Relaxed structures from a DFT study of the 90° Shockley partial in InAs (F-43m)

They can include metastable forms and reference structures, such as a clean host or a free molecule. Learned potentials proposed many of the starting structures, and made any amorphous part.

A clean dipole's atoms and cell (144 As and 144 In atoms), relaxed in r2SCAN:
288
Lattice="21.0841 -21.2348 -0.0027 23.6628 21.2348 0.0287 0 0 8.6403" pbc="T T T"
As 16.841 -14.602 0.032
As 24.273 -14.604 0.032
In 19.325 -13.718 0.026
In 26.712 -13.647 0.019
As 11.788 -11.087 0.031
As 19.3 -11.07 0.006
In 14.296 -10.206 0.011
In 9.319 -6.551 0.038
As 8.14 3.273 0.033
As 20.475 10.176 0.019
As 27.976 10.156 0.031
In 22.964 11.063 0.028
As 15.495 13.68 0.031
In 17.952 14.597 0.042
As 21.925 -18.162 0.066
In 24.371 -17.24 0.062
As 38.929 -4.003 0.069
As 9.345 -3.841 0.064
In 34.005 -3.21 0.12
In 4.124 -3.11 0.064
As 41.076 -0.453 0.09
In 1.209 0.439 0.141
In 38.557 0.453 0.072
As 38.14 3.091 0.091
In 32.947 3.778 0.082
In 40.621 3.984 0.08
As 32.941 6.493 0.066
In 35.432 7.457 0.067
In 30.483 11.046 0.054
As 22.921 13.712 0.055
As 30.485 13.733 0.063
In 25.412 14.583 0.061
As 25.301 17.235 0.084
In 20.294 18.138 0.078
As 3.741 -0.468 0.209
In 8.098 0.689 0.18
As 33.512 -0.624 0.53
As 31.171 -0.64 1.704
In 30.607 -3.226 2.037
As 16.183 -0.467 1.993
In 11.798 0.686 2.043
As 30.422 -11.013 2.132
In 32.923 -10.204 2.139
As 32.898 -7.6 2.143
As 18.109 -7.539 2.147
As 25.517 -7.507 2.132
In 13.106 -6.636 2.136
In 20.607 -6.64 2.141
In 28.003 -6.626 2.123
As 13.226 -3.965 2.095
As 20.746 -3.993 2.124
As 28.091 -3.999 2.1
In 15.787 -3.1 2.108
In 23.248 -3.071 2.119
As 23.606 -0.441 2.122
In 18.722 0.442 2.053
As 19.067 3.074 2.115
As 26.543 3.089 2.133
In 29.12 3.911 2.125
In 14.225 4.044 2.128
In 21.578 3.988 2.121
As 21.682 6.637 2.147
As 14.28 6.663 2.132
In 16.767 7.543 2.147
In 9.351 7.615 2.13
As 18.21 -18.145 2.223
In 20.68 -17.251 2.217
As 20.569 -14.607 2.192
As 27.968 -14.496 2.174
In 15.573 -13.729 2.193
In 23.038 -13.703 2.187
As 15.558 -11.071 2.176
As 23.014 -11.062 2.162
In 10.545 -10.162 2.191
In 18.056 -10.191 2.166
In 25.481 -10.137 2.154
As 10.573 -7.466 2.197
In 35.357 -6.693 2.2
As 5.473 -3.961 2.211
In 37.688 -3.114 2.232
In 7.975 -3.041 2.235
In 26.137 0.455 2.15
As 34.365 2.979 2.228
As 4.537 3.084 2.219
As 11.691 3.267 2.187
In 36.828 3.959 2.245
In 6.919 4.132 2.214
As 29.177 6.585 2.173
As 36.742 6.62 2.228
In 31.704 7.437 2.219
In 24.187 7.522 2.151
As 31.724 10.128 2.217
As 16.766 10.174 2.169
As 24.218 10.176 2.181
In 26.722 11.05 2.192
In 19.242 11.073 2.179
As 19.184 13.713 2.209
As 26.698 13.713 2.215
In 21.659 14.597 2.215
In 29.198 14.601 2.225
As 21.534 17.241 2.248
In 24.008 18.117 2.247
As 35.272 -4.082 2.251
As 37.464 -0.472 2.268
In 42.193 0.447 2.291
In 5.031 0.469 2.334
As 23.632 20.756 2.293
As 7.677 -0.374 2.508
In 34.969 0.357 2.501
In 30.262 0.319 4.143
As 12.654 -0.503 4.181
As 27.526 -0.445 4.182
In 15.155 0.445 4.217
As 24.283 -14.6 4.343
In 26.724 -13.646 4.337
As 19.299 -11.076 4.328
As 26.705 -11.026 4.313
In 14.298 -10.187 4.333
In 21.783 -10.173 4.321
In 29.186 -10.164 4.296
As 29.182 -7.551 4.285
As 14.346 -7.518 4.31
As 21.836 -7.528 4.298
In 16.865 -6.652 4.3
In 31.666 -6.713 4.289
In 24.32 -6.604 4.291
As 31.673 -4.121 4.262
As 17.005 -3.996 4.276
As 24.461 -3.965 4.266
In 11.993 -3.109 4.272
In 19.533 -3.096 4.28
In 26.953 -3.031 4.251
As 19.857 -0.457 4.256
In 22.387 0.461 4.266
As 30.421 3.002 4.259
As 15.391 3.083 4.271
As 22.774 3.095 4.288
In 17.881 3.989 4.275
In 25.314 3.99 4.289
As 17.972 6.629 4.302
As 25.414 6.644 4.319
As 10.584 6.799 4.296
In 20.46 7.531 4.308
In 27.94 7.499 4.329
In 13.091 7.565 4.295
As 13.08 10.172 4.296
As 20.478 10.175 4.333
In 15.551 11.066 4.335
In 22.968 11.058 4.342
As 21.937 -18.157 4.37
In 24.384 -17.237 4.37
As 16.833 -14.615 4.358
In 19.317 -13.725 4.352
As 11.794 -11.077 4.351
In 9.327 -6.529 4.362
As 38.905 -3.987 4.416
As 9.363 -3.813 4.39
In 4.13 -3.134 4.372
In 34.085 -3.09 4.395
As 3.739 -0.487 4.41
In 1.215 0.443 4.381
As 38.113 3.074 4.421
As 8.106 3.235 4.372
In 33.007 3.793 4.369
In 40.601 3.967 4.413
In 10.52 4.212 4.383
As 32.963 6.503 4.376
In 35.444 7.471 4.387
As 27.975 10.169 4.355
In 30.485 11.055 4.375
As 15.496 13.688 4.372
As 22.922 13.707 4.368
As 30.493 13.744 4.386
In 17.949 14.612 4.375
In 25.412 14.576 4.375
As 25.303 17.228 4.398
In 20.275 18.148 4.412
As 33.556 -0.541 4.456
As 41.016 -0.447 4.474
In 38.456 0.422 4.531
In 8.695 0.694 4.806
In 11.222 0.687 6.049
In 26.221 0.44 6.315
In 32.925 -10.216 6.449
As 32.898 -7.613 6.435
In 27.988 -6.644 6.442
As 20.761 -3.992 6.431
As 28.042 -4.026 6.418
In 15.782 -3.126 6.444
In 23.268 -3.065 6.423
In 30.499 -3.11 6.386
As 31.141 -0.594 6.408
As 16.193 -0.491 6.429
As 23.659 -0.438 6.382
In 18.721 0.447 6.448
As 19.049 3.08 6.447
As 26.569 3.082 6.428
As 11.794 3.228 6.44
In 29.151 3.899 6.434
In 21.562 3.992 6.449
In 14.266 4.067 6.429
As 18.23 -18.151 6.538
In 20.697 -17.255 6.533
As 20.577 -14.611 6.51
As 27.957 -14.499 6.504
In 15.554 -13.743 6.512
In 23.044 -13.71 6.504
As 15.553 -11.081 6.491
As 23.012 -11.07 6.481
As 30.419 -11.014 6.462
In 10.545 -10.163 6.511
In 18.051 -10.192 6.484
In 25.476 -10.146 6.471
As 10.576 -7.469 6.515
As 18.108 -7.538 6.459
As 25.504 -7.519 6.455
In 35.335 -6.654 6.523
In 13.106 -6.631 6.479
In 20.609 -6.639 6.454
As 5.43 -4.002 6.538
As 13.217 -3.96 6.463
As 4.502 3.091 6.547
In 6.895 4.125 6.502
As 21.673 6.639 6.473
As 29.184 6.577 6.478
As 14.298 6.681 6.453
In 31.711 7.429 6.532
In 16.781 7.549 6.465
In 24.178 7.522 6.482
In 9.344 7.614 6.467
As 31.725 10.124 6.535
As 16.78 10.176 6.488
As 24.207 10.174 6.506
In 26.711 11.04 6.516
In 19.255 11.074 6.497
As 19.2 13.712 6.524
As 26.677 13.698 6.538
In 21.675 14.599 6.532
In 29.175 14.573 6.545
As 35.243 -4.034 6.572
In 7.93 -3.104 6.569
In 37.66 -3.068 6.582
In 42.297 0.447 6.588
In 4.773 0.453 6.626
As 34.296 2.983 6.583
In 36.801 3.918 6.579
As 36.722 6.591 6.55
As 21.554 17.243 6.556
In 24.026 18.126 6.561
As 23.739 20.775 6.603
As 7.262 -0.495 6.679
As 37.174 -0.458 6.683
In 34.475 0.304 6.725
As 12.238 -0.377 8.353
In 29.734 0.34 8.362
As 31.627 -4.221 8.507
In 14.899 0.464 8.503
As 26.693 -11.031 8.635
In 21.783 -10.173 8.639
In 29.171 -10.167 8.618
As 29.171 -7.561 8.605
As 14.359 -7.539 8.629
As 21.824 -7.529 8.62
In 31.676 -6.801 8.601
In 16.875 -6.662 8.622
In 24.306 -6.611 8.613
As 17.023 -4.009 8.6
As 24.428 -3.975 8.598
In 19.551 -3.106 8.592
In 26.925 -3.08 8.582
In 11.936 -3.044 8.605
As 19.959 -0.476 8.569
As 27.217 -0.45 8.577
In 22.487 0.458 8.564
As 30.343 2.971 8.612
As 15.348 3.079 8.601
As 22.793 3.096 8.598
In 17.858 3.981 8.61
In 25.333 3.968 8.597
In 10.618 4.13 8.591
As 17.961 6.624 8.627
As 25.424 6.627 8.632
As 10.581 6.737 8.616
In 20.451 7.529 8.635
In 27.948 7.484 8.645
In 13.076 7.558 8.612
As 13.069 10.17 8.62
In 15.545 11.057 8.645

A clean dipole's atoms and cell (144 As and 144 In atoms), relaxed in r2SCAN:
288
Lattice="20.989 -21.2242 0.1501 23.7704 21.2242 0.2917 0 0 8.6403" pbc="T T T"
As 13.298 -11.021 0.145
In 15.809 -10.124 0.148
As 8.265 -7.518 0.103
In 10.758 -6.587 0.131
As 10.672 -3.943 0.14
In 5.621 -3.092 0.115
In 4.893 3.968 0.095
As 23.406 -18.138 0.249
In 18.44 -17.2 0.242
As 18.327 -14.552 0.195
As 25.779 -14.611 0.218
In 20.829 -13.681 0.205
As 20.802 -11.032 0.182
As 5.221 -0.46 0.214
In 2.715 0.442 0.169
In 10.02 0.4 0.171
As 17.106 13.647 0.246
As 29.56 10.167 0.319
In 24.574 11.092 0.275
As 24.521 13.737 0.324
In 19.548 14.602 0.293
In 16.572 0.628 0.364
In 34.562 3.881 0.44
As 34.56 6.561 0.422
In 32.064 11.052 0.389
In 27.014 14.607 0.354
As 19.42 17.252 0.37
As 26.891 17.251 0.389
In 21.877 18.16 0.384
In 35.547 -3.297 0.5
As 39.71 3.124 0.544
In 37.057 7.531 0.462
As 42.5 -0.424 0.605
In 39.984 0.481 0.681
As 35.047 -0.703 0.999
In 14.054 0.616 1.607
As 32.714 -0.706 1.903
As 14.71 -3.84 2.121
In 14.609 -6.505 2.232
In 32.073 -3.291 2.235
In 27.797 0.479 2.196
As 13.388 3.132 2.206
In 8.565 4.02 2.206
In 15.824 4.079 2.24
As 8.491 6.653 2.211
In 10.966 7.517 2.202
As 14.567 -14.575 2.338
As 17.056 -11.007 2.323
In 12.059 -10.091 2.304
In 19.565 -10.133 2.341
As 19.616 -7.481 2.332
As 27.026 -7.54 2.336
As 12.084 -7.417 2.292
In 29.508 -6.694 2.339
In 7.014 -6.608 2.269
In 22.124 -6.606 2.331
As 6.923 -3.957 2.286
As 22.294 -3.957 2.321
As 29.586 -4.046 2.287
In 9.429 -3.021 2.342
In 17.325 -3.019 2.27
In 24.8 -3.049 2.3
As 1.456 -0.452 2.304
As 18.002 -0.449 2.324
As 25.271 -0.425 2.279
In 6.515 0.439 2.349
In 20.465 0.458 2.315
As 6.122 3.074 2.253
As 20.71 3.104 2.304
As 28.153 3.11 2.317
In 23.185 4.014 2.323
In 30.696 3.961 2.339
As 15.904 6.695 2.278
In 18.381 7.54 2.327
In 13.439 10.943 2.254
As 19.687 -18.101 2.408
In 22.18 -17.228 2.404
As 22.067 -14.583 2.368
In 17.07 -13.664 2.353
In 24.554 -13.71 2.372
As 24.519 -11.064 2.351
As 31.93 -11.08 2.365
In 26.998 -10.184 2.361
As 34.42 -7.661 2.39
As 30.788 6.616 2.431
As 23.294 6.662 2.356
In 25.782 7.551 2.388
As 18.382 10.174 2.356
As 25.815 10.199 2.436
In 20.846 11.083 2.399
As 9.057 -0.39 2.483
In 28.314 11.074 2.48
As 20.788 13.728 2.452
As 28.282 13.726 2.518
In 23.263 14.614 2.484
As 23.124 17.258 2.539
In 25.604 18.135 2.548
In 36.863 -6.735 2.557
As 35.912 3.043 2.646
In 33.307 7.492 2.567
As 33.34 10.164 2.556
As 36.793 -4.1 2.652
In 39.186 -3.07 2.688
In 38.425 3.995 2.693
In 43.717 0.477 2.761
As 38.745 -0.439 2.872
In 36.196 0.43 3.057
As 14.29 -0.432 4.091
In 31.594 0.442 4.158
As 29.043 -0.447 4.321
As 8.343 -7.448 4.424
As 15.833 -7.411 4.434
As 33.171 -4.257 4.422
In 5.586 -3.101 4.433
In 28.486 -3.06 4.439
In 13.576 -2.983 4.357
As 5.192 -0.467 4.447
In 2.697 0.446 4.442
As 17.005 3.074 4.383
As 9.725 3.194 4.391
In 4.906 3.97 4.413
In 12.195 4.062 4.385
As 12.2 6.687 4.364
In 14.68 7.52 4.437
As 14.678 10.141 4.429
As 18.33 -14.561 4.516
As 25.78 -14.61 4.535
In 20.83 -13.687 4.525
In 28.257 -13.735 4.536
As 28.209 -11.094 4.519
As 13.304 -11.025 4.465
As 20.806 -11.04 4.499
In 23.3 -10.161 4.508
In 30.689 -10.248 4.526
In 15.801 -10.082 4.47
As 30.681 -7.617 4.506
As 23.353 -7.512 4.487
In 33.176 -6.867 4.539
In 18.367 -6.568 4.485
In 25.838 -6.614 4.49
In 10.846 -6.447 4.452
As 25.999 -3.964 4.456
As 18.505 -3.915 4.48
As 10.904 -3.756 4.467
In 21.056 -3.045 4.47
As 21.555 -0.427 4.53
In 16.772 0.413 4.477
In 24.072 0.477 4.467
As 24.41 3.115 4.479
As 31.987 3.051 4.494
In 19.471 3.979 4.455
In 26.916 4.014 4.485
As 19.582 6.627 4.484
As 27.031 6.662 4.544
In 22.052 7.539 4.516
In 17.146 11.024 4.515
As 23.414 -18.132 4.564
In 18.439 -17.207 4.564
In 29.541 7.536 4.59
As 22.075 10.188 4.558
As 29.59 10.195 4.638
In 24.558 11.076 4.595
As 17.11 13.657 4.567
As 24.507 13.723 4.643
In 19.553 14.609 4.615
In 10.232 0.6 4.689
As 34.563 6.559 4.742
In 32.098 11.103 4.707
In 26.998 14.595 4.674
As 26.865 17.24 4.71
As 19.426 17.257 4.691
In 21.884 18.164 4.705
In 35.543 -3.299 4.82
In 34.563 3.88 4.759
In 37.062 7.528 4.782
As 42.506 -0.421 4.939
As 39.708 3.122 4.866
In 39.986 0.48 5.008
As 35.042 -0.704 5.319
In 12.746 0.603 5.94
As 32.708 -0.706 6.223
In 27.829 0.48 6.51
As 13.402 3.119 6.514
In 10.964 7.505 6.532
As 17.056 -11.01 6.628
In 12.059 -10.091 6.615
As 19.625 -7.494 6.629
As 12.084 -7.418 6.613
In 7 -6.628 6.571
In 22.13 -6.612 6.642
In 14.608 -6.503 6.617
As 6.9 -3.984 6.581
As 22.3 -3.966 6.616
As 29.585 -4.043 6.61
As 14.699 -3.832 6.621
In 32.073 -3.292 6.555
In 24.805 -3.06 6.613
In 9.396 -3.033 6.598
As 1.505 -0.437 6.63
As 25.318 -0.441 6.589
In 6.322 0.427 6.642
As 6.11 3.077 6.581
As 20.681 3.099 6.624
As 28.161 3.112 6.639
In 8.567 4.004 6.581
In 15.876 3.981 6.562
In 23.17 4.001 6.633
As 8.487 6.641 6.562
As 15.896 6.624 6.583
In 18.361 7.52 6.639
In 13.433 10.952 6.581
As 19.691 -18.104 6.729
In 22.183 -17.231 6.722
As 14.565 -14.576 6.661
As 22.068 -14.585 6.69
In 17.069 -13.666 6.665
In 24.556 -13.713 6.694
As 24.518 -11.065 6.672
As 31.929 -11.089 6.689
In 26.997 -10.181 6.67
In 19.566 -10.142 6.653
As 34.417 -7.655 6.713
As 27.023 -7.536 6.654
In 29.507 -6.691 6.658
In 17.292 -2.994 6.662
As 8.783 -0.453 6.66
In 20.277 0.467 6.68
In 30.701 3.964 6.658
As 23.286 6.652 6.674
In 25.775 7.542 6.703
As 18.378 10.159 6.672
In 20.841 11.077 6.718
As 17.724 -0.37 6.795
As 30.789 6.619 6.75
As 25.809 10.19 6.753
In 28.308 11.062 6.794
As 20.788 13.725 6.772
As 28.27 13.711 6.831
In 23.264 14.615 6.806
In 36.862 -6.734 6.879
In 33.308 7.494 6.883
As 33.339 10.167 6.875
As 23.128 17.262 6.862
In 25.608 18.144 6.876
As 36.792 -4.1 6.971
In 39.185 -3.071 7.008
As 35.911 3.044 6.967
In 38.424 3.995 7.014
In 43.75 0.475 7.086
As 38.737 -0.44 7.192
In 36.191 0.431 7.376
As 12.498 -0.445 8.414
In 31.591 0.442 8.484
As 33.174 -4.253 8.742
In 13.172 -3.004 8.673
As 29.038 -0.445 8.654
In 24.095 0.477 8.741
As 9.783 3.067 8.72
In 12.221 4.016 8.68
As 12.193 6.649 8.69
In 14.675 7.489 8.736
As 14.675 10.116 8.739
As 28.204 -11.067 8.838
In 23.298 -10.156 8.829
In 30.689 -10.241 8.843
As 30.683 -7.612 8.825
As 15.872 -7.467 8.752
As 23.345 -7.506 8.812
In 18.395 -6.603 8.791
In 25.835 -6.616 8.814
As 18.568 -3.96 8.775
As 25.991 -3.965 8.782
In 21.097 -3.068 8.785
In 28.479 -3.059 8.761
As 21.594 -0.451 8.767
As 24.399 3.115 8.794
As 31.987 3.051 8.815
As 17.09 3.211 8.754
In 26.906 4.007 8.801
In 19.543 4.062 8.787
As 19.612 6.693 8.804
In 22.082 7.574 8.836
In 17.141 11.01 8.831
In 28.242 -13.699 8.854
In 33.177 -6.861 8.862
As 27.017 6.652 8.864
In 29.526 7.515 8.911
As 22.091 10.215 8.878
